Relaxed structures: Fm-3m LaBi(100) on Pm-3m RuAl(100)

2 cells of LaBi(100) on 5 of RuAl(100), with [010] along [012]; the film is strained by +0.5% and +0.5% in the plane and +0.1% along its normal. The learned potential PET-MAD placed the film on the substrate, for up to three pairs of terminations. DFT then relaxed up to 6 Å on each side of the interface, with the rest of the substrate held and the rest of the film rigid, and the same atoms of each slab alone.

The interface (20 Al, 8 Bi, 8 La and 20 Ru atoms), relaxed in r2SCAN+rVV10:
56
Lattice="2.9786 5.9573 0 -5.9573 2.9786 0 0 0 35.84" pbc="T T F"
Al -1.488 1.491 6.829
Al -4.467 4.469 6.829
Al -1.488 4.469 6.829
Al 1.49 4.469 6.829
Al -1.488 7.448 6.829
Ru -2.978 2.977 8.095
Ru 0.001 2.977 8.095
Ru -2.978 5.956 8.095
Ru 0.001 5.956 8.095
Ru -2.978 8.934 8.095
Al -1.488 1.489 9.653
Al -4.467 4.468 9.653
Al -1.488 4.468 9.653
Al 1.491 4.468 9.653
Al -1.488 7.446 9.653
Ru 0 0 11.102
Ru -2.978 2.978 11.102
Ru 0 2.978 11.102
Ru -2.978 5.957 11.102
Ru 0 5.957 11.102
Al -1.489 1.49 12.591
Al -4.464 4.472 12.585
Al -1.488 4.464 12.597
Al 1.488 4.475 12.597
Al -1.491 7.446 12.585
Ru -5.939 3.002 14.072
Ru -2.994 2.96 14.074
Ru -0.011 2.973 14.081
Ru -2.978 5.962 14.066
Ru 0.012 5.967 14.085
Al -1.517 4.498 15.517
Al 1.515 4.452 15.517
Al -1.494 1.488 15.59
Al -4.453 4.537 15.572
Al -1.495 7.386 15.578
Ru -5.923 2.979 16.965
Ru -3.011 2.999 16.97
Ru -0.063 3.069 17.092
Ru 0.051 5.833 17.12
Ru -2.982 5.979 17.135
La 0.769 1.65 19.028
Bi -1.746 4.284 18.984
Bi 1.813 4.731 19.029
La -0.708 7.368 19.023
Bi 0.75 2.228 22.421
La -2.178 3.798 22.449
La 2.214 5.221 22.438
Bi -0.715 6.794 22.423
Bi -2.215 3.771 25.696
Bi 2.253 5.26 25.696
La 0.767 2.285 25.757
La -0.722 6.753 25.757
La -2.215 3.778 28.902
La 2.253 5.267 28.902
Bi 0.767 2.285 29.044
Bi -0.723 6.753 29.044

The strained slab of Fm-3m LaBi(100) alone (8 Bi and 8 La atoms), relaxed in r2SCAN+rVV10:
16
Lattice="2.9786 5.9573 0 -5.9573 2.9786 0 0 0 23.04" pbc="T T F"
Bi -2.208 3.824 6.516
Bi 2.26 5.313 6.516
La 0.77 2.334 6.671
La -0.719 6.802 6.671
Bi 0.774 2.334 9.902
La -2.205 3.823 9.864
La 2.263 5.312 9.864
Bi -0.716 6.802 9.902
La 0.783 2.331 13.217
Bi -2.199 3.816 13.156
Bi 2.269 5.306 13.156
La -0.706 6.799 13.217
La -2.199 3.823 16.362
La 2.269 5.313 16.362
Bi 0.783 2.331 16.504
Bi -0.707 6.799 16.504
